Relaxed structures: Pm-3m MgPd(100) on Pca21 ZrO2(100)

5 cells of MgPd(100) on 2 of ZrO2(100), with [02-1] along [011]; the film is strained by +2.4% and +1.9% in the plane and −2.7% along its normal. The learned potential PET-MAD placed the film on the substrate, for up to three pairs of terminations. DFT then relaxed up to 6 Å on each side of the interface, with the rest of the substrate held and the rest of the film rigid, and the same atoms of each slab alone.

The interface (20 Mg, 56 O, 20 Pd and 28 Zr atoms), relaxed in r2SCAN+rVV10:
124
Lattice="5.0641 5.0854 0 -5.0641 5.0854 0 0 0 44.8" pbc="T T F"
O 0.026 3.837 7.244
O 0.026 8.922 7.244
O -2.555 6.23 7.427
O 2.509 6.23 7.427
Zr 1.216 2.555 8.194
Zr 1.216 7.64 8.194
Zr -1.234 5.036 8.35
Zr 3.831 5.036 8.35
O -2.325 3.485 9.049
O 2.74 3.485 9.049
O 0.097 1.267 9.305
O 0.097 6.352 9.305
O 0.111 3.8 9.842
O 0.111 8.885 9.842
O -2.299 5.948 10.172
O 2.765 5.948 10.172
Zr -1.213 2.543 10.791
Zr -1.213 7.628 10.791
Zr -3.875 5.065 11.078
Zr 1.19 5.065 11.078
O -2.859 3.311 11.674
O 2.206 3.311 11.674
O -0.178 1.264 12.092
O -0.178 6.349 12.092
O -0.184 3.803 12.414
O -0.184 8.888 12.414
O -2.889 5.795 12.884
O 2.175 5.795 12.884
Zr 1.179 2.551 13.421
Zr 1.179 7.636 13.421
Zr -1.179 5.094 13.745
Zr 3.885 5.094 13.745
O -2.175 3.252 14.281
O 2.889 3.252 14.281
O 0.195 1.272 14.809
O 0.195 6.357 14.809
O 0.195 3.814 14.993
O 0.195 8.9 14.993
O -2.175 5.795 15.52
O 2.889 5.795 15.52
Zr -1.179 2.551 16.056
Zr -1.179 7.636 16.056
Zr -3.885 5.094 16.381
Zr 1.179 5.094 16.381
O -2.889 3.252 16.917
O 2.175 3.252 16.917
O -0.195 1.272 17.444
O -0.195 6.357 17.444
O -0.195 3.814 17.629
O -0.195 8.9 17.629
O -2.889 5.795 18.156
O 2.175 5.795 18.156
Zr 1.179 2.551 18.692
Zr 1.179 7.636 18.692
Zr -1.179 5.094 19.017
Zr 3.885 5.094 19.017
O -2.175 3.252 19.553
O 2.889 3.252 19.553
O 0.185 1.258 20.04
O 0.184 6.349 20.031
O 0.204 3.813 20.31
O 0.197 8.885 20.334
O -2.229 5.855 20.765
O 2.857 5.859 20.772
Zr -1.155 2.53 21.327
Zr -1.173 7.602 21.33
Zr -3.885 5.077 21.665
Zr 1.226 5.105 21.687
O 2.302 3.353 22.249
O -2.638 3.515 22.334
O -0.201 1.2 22.63
O -0.172 6.324 22.591
O -0.094 3.738 22.975
O -0.132 8.835 23.148
O -2.881 5.921 23.427
O 2.175 5.883 23.502
Zr 1.296 2.566 23.982
Zr -1.602 4.562 24.061
Zr 3.937 5.147 24.333
Zr 0.777 7.26 24.265
O -2.562 3.151 25.065
O 2.379 3.769 25.104
O 0.05 1.54 25.23
O -0.468 5.827 25.169
Mg -2.139 2.651 26.982
Mg 1.949 4.439 26.983
Mg 0.765 1.454 27.112
Mg -0.977 5.736 27.108
Mg -0.099 8.683 27.123
Pd -0.105 3.591 28.548
Pd 3.825 5.599 28.548
Pd 1.027 6.633 28.545
Pd -3.056 4.664 28.582
Pd -2.188 7.58 28.624
Mg 0.856 1.52 30.115
Mg -2.11 2.598 30.102
Mg 1.912 4.556 30.11
Mg -1.052 5.636 30.124
Mg -0.089 8.663 30.086
Pd -3.122 4.612 31.65
Pd 3.926 5.608 31.64
Pd 0.952 6.63 31.645
Pd -0.098 3.577 31.67
Pd -2.131 7.63 31.658
Mg 0.918 1.543 33.195
Mg -2.12 2.56 33.195
Mg 1.931 4.594 33.195
Mg -1.107 5.611 33.195
Mg -0.095 8.662 33.195
Pd -0.092 3.578 34.685
Pd -3.131 4.595 34.685
Pd 3.959 5.612 34.685
Pd 0.921 6.63 34.685
Pd -2.118 7.647 34.685
Mg 0.919 1.542 36.262
Mg -2.12 2.559 36.262
Mg 1.931 4.593 36.262
Mg -1.107 5.61 36.262
Mg -0.094 8.661 36.262
Pd -0.095 3.576 37.593
Pd -3.133 4.593 37.593
Pd 3.957 5.61 37.593
Pd 0.918 6.627 37.593
Pd -2.12 7.644 37.593

The strained slab of Pm-3m MgPd(100) alone (20 Mg and 20 Pd atoms), relaxed in r2SCAN+rVV10:
40
Lattice="5.0641 5.0854 0 -5.0641 5.0854 0 0 0 24" pbc="T T F"
Mg 0.939 1.546 6.743
Mg -2.1 2.563 6.743
Mg 1.951 4.597 6.743
Mg -1.087 5.614 6.743
Mg -0.075 8.665 6.743
Pd -0.074 3.58 8.16
Pd -3.113 4.596 8.16
Pd 3.978 5.614 8.16
Pd 0.939 6.631 8.16
Pd -2.1 7.648 8.16
Mg 0.939 1.545 9.728
Mg -2.1 2.562 9.728
Mg 1.952 4.596 9.728
Mg -1.087 5.613 9.727
Mg -0.074 8.665 9.728
Pd -0.075 3.579 11.265
Pd -3.113 4.596 11.265
Pd 3.977 5.613 11.265
Pd 0.939 6.63 11.265
Pd -2.1 7.647 11.265
Mg 0.938 1.544 12.815
Mg -2.1 2.561 12.815
Mg 1.951 4.595 12.815
Mg -1.087 5.612 12.815
Mg -0.075 8.664 12.815
Pd -0.072 3.579 14.305
Pd -3.111 4.597 14.305
Pd 3.979 5.614 14.305
Pd 0.941 6.631 14.305
Pd -2.098 7.648 14.305
Mg 0.938 1.543 15.881
Mg -2.1 2.56 15.881
Mg 1.951 4.594 15.881
Mg -1.087 5.611 15.881
Mg -0.074 8.662 15.881
Pd -0.075 3.577 17.213
Pd -3.114 4.594 17.213
Pd 3.976 5.611 17.213
Pd 0.938 6.628 17.213
Pd -2.101 7.645 17.213

The interface (20 Mg, 56 O, 20 Pd and 28 Zr atoms), relaxed in r2SCAN+rVV10:
124
Lattice="5.0641 5.0854 0 -5.0641 5.0854 0 0 0 43.2" pbc="T T F"
O 0.026 3.837 6.522
O 0.026 8.922 6.522
O -2.555 6.23 6.705
O 2.509 6.23 6.705
Zr 1.216 2.555 7.472
Zr 1.216 7.64 7.472
Zr -1.234 5.036 7.628
Zr 3.831 5.036 7.628
O -2.325 3.485 8.327
O 2.74 3.485 8.327
O 0.097 1.267 8.583
O 0.097 6.352 8.583
O 0.111 3.8 9.12
O 0.111 8.885 9.12
O -2.299 5.948 9.45
O 2.765 5.948 9.45
Zr -1.213 2.543 10.069
Zr -1.213 7.628 10.069
Zr -3.875 5.065 10.356
Zr 1.19 5.065 10.356
O -2.859 3.311 10.952
O 2.206 3.311 10.952
O -0.178 1.264 11.37
O -0.178 6.349 11.37
O -0.184 3.803 11.692
O -0.184 8.888 11.692
O -2.889 5.795 12.163
O 2.175 5.795 12.163
Zr 1.179 2.551 12.699
Zr 1.179 7.636 12.699
Zr -1.179 5.094 13.023
Zr 3.885 5.094 13.023
O -2.175 3.252 13.559
O 2.889 3.252 13.559
O 0.195 1.272 14.087
O 0.195 6.357 14.087
O 0.195 3.814 14.271
O 0.195 8.9 14.271
O -2.175 5.795 14.799
O 2.889 5.795 14.799
Zr -1.179 2.551 15.335
Zr -1.179 7.636 15.335
Zr -3.885 5.094 15.659
Zr 1.179 5.094 15.659
O -2.889 3.252 16.195
O 2.175 3.252 16.195
O -0.195 1.272 16.723
O -0.195 6.357 16.723
O -0.195 3.814 16.907
O -0.195 8.9 16.907
O -2.889 5.795 17.434
O 2.175 5.795 17.434
Zr 1.179 2.551 17.971
Zr 1.179 7.636 17.971
Zr -1.179 5.094 18.295
Zr 3.885 5.094 18.295
O -2.175 3.252 18.831
O 2.889 3.252 18.831
O 0.19 1.258 19.287
O 0.189 6.35 19.319
O 0.195 3.813 19.619
O 0.177 8.895 19.613
O -2.191 5.843 20.064
O 2.869 5.834 20.064
Zr -1.179 2.528 20.615
Zr -1.187 7.622 20.635
Zr -3.853 5.076 20.921
Zr 1.209 5.093 20.959
O -2.807 3.323 21.51
O 2.309 3.391 21.581
O -0.087 1.289 21.818
O -0.118 6.381 21.915
O -0.115 3.861 22.385
O -0.085 8.923 22.407
O -2.796 5.933 22.708
O 2.259 5.914 22.757
Zr 1.095 2.402 23.314
Zr 1.314 7.646 23.346
Zr 3.729 4.894 23.621
Zr -1.152 5.204 23.561
O -2.282 3.625 24.182
O 2.509 3.412 24.321
O -0.249 1.315 24.356
O 0.049 6.537 24.512
Pd -0.059 8.279 26.148
Pd 2.009 2.38 26.238
Pd -2.077 4.131 26.247
Pd 0.895 5.24 26.198
Pd -1.012 1.218 26.327
Mg 3.018 4.299 27.617
Mg -4.069 5.248 27.553
Mg -1.103 6.247 27.585
Mg 1.938 7.25 27.625
Mg -0.029 3.261 27.656
Pd 1.98 2.205 29.125
Pd -2.085 4.225 29.134
Pd -0.063 8.304 29.128
Pd -1.062 1.209 29.163
Pd 0.963 5.265 29.161
Mg -0.045 3.227 30.648
Mg 2.985 4.234 30.634
Mg -4.098 5.261 30.621
Mg -1.063 6.28 30.624
Mg 1.968 7.3 30.64
Pd -1.062 1.192 32.162
Pd 1.976 2.209 32.162
Pd -2.075 4.243 32.162
Pd 0.964 5.26 32.162
Pd -0.049 8.312 32.162
Mg -0.051 3.227 33.68
Mg 2.988 4.244 33.68
Mg -4.102 5.261 33.68
Mg -1.063 6.278 33.68
Mg 1.975 7.295 33.68
Pd -1.062 1.193 35.253
Pd 1.976 2.21 35.253
Pd -2.075 4.244 35.253
Pd 0.963 5.261 35.253
Pd -0.049 8.313 35.253
Mg -0.047 3.229 36.673
Mg 2.992 4.246 36.673
Mg -4.098 5.263 36.673
Mg -1.06 6.28 36.673
Mg 1.979 7.297 36.673

The strained slab of Pm-3m MgPd(100) alone (20 Mg and 20 Pd atoms), relaxed in r2SCAN+rVV10:
40
Lattice="5.0641 5.0854 0 -5.0641 5.0854 0 0 0 24" pbc="T T F"
Pd -1.016 1.221 6.71
Pd 2.023 2.237 6.709
Pd -2.03 4.27 6.709
Pd 1.014 5.29 6.709
Pd 0.001 8.34 6.709
Mg -0.002 3.256 8.058
Mg 3.038 4.271 8.059
Mg -4.054 5.289 8.06
Mg -1.014 6.305 8.057
Mg 2.024 7.323 8.061
Pd -1.014 1.221 9.649
Pd 2.024 2.238 9.648
Pd -2.027 4.271 9.649
Pd 1.011 5.288 9.649
Pd -0.002 8.34 9.649
Mg -0.001 3.255 11.147
Mg 3.037 4.272 11.147
Mg -4.053 5.289 11.147
Mg -1.015 6.306 11.146
Mg 2.024 7.323 11.147
Pd -1.014 1.22 12.7
Pd 2.024 2.237 12.7
Pd -2.027 4.271 12.7
Pd 1.012 5.288 12.7
Pd -0.001 8.34 12.7
Mg -0.003 3.255 14.218
Mg 3.036 4.272 14.218
Mg -4.054 5.289 14.218
Mg -1.016 6.306 14.218
Mg 2.023 7.324 14.218
Pd -1.014 1.221 15.791
Pd 2.024 2.238 15.791
Pd -2.027 4.272 15.791
Pd 1.011 5.29 15.791
Pd -0.001 8.341 15.791
Mg 0.001 3.257 17.211
Mg 3.04 4.274 17.211
Mg -4.05 5.291 17.211
Mg -1.012 6.308 17.211
Mg 2.027 7.325 17.211
